Relaxed crystal structures

SrGeSe2 (Pnma), relaxed in r2SCAN+rVV10:
{"group": "Pnma", "cell": {"a": 7.838, "b": 3.988, "c": 14.399}, "sites": [["Sr", "4c", 0.9001, 0.25, 0.154], ["Ge", "4c", 0.3533, 0.75, 0.0951], ["Se", "4c", 0.1642, 0.75, 0.236], ["Se", "4c", 0.2024, 0.25, 0.0104]]}
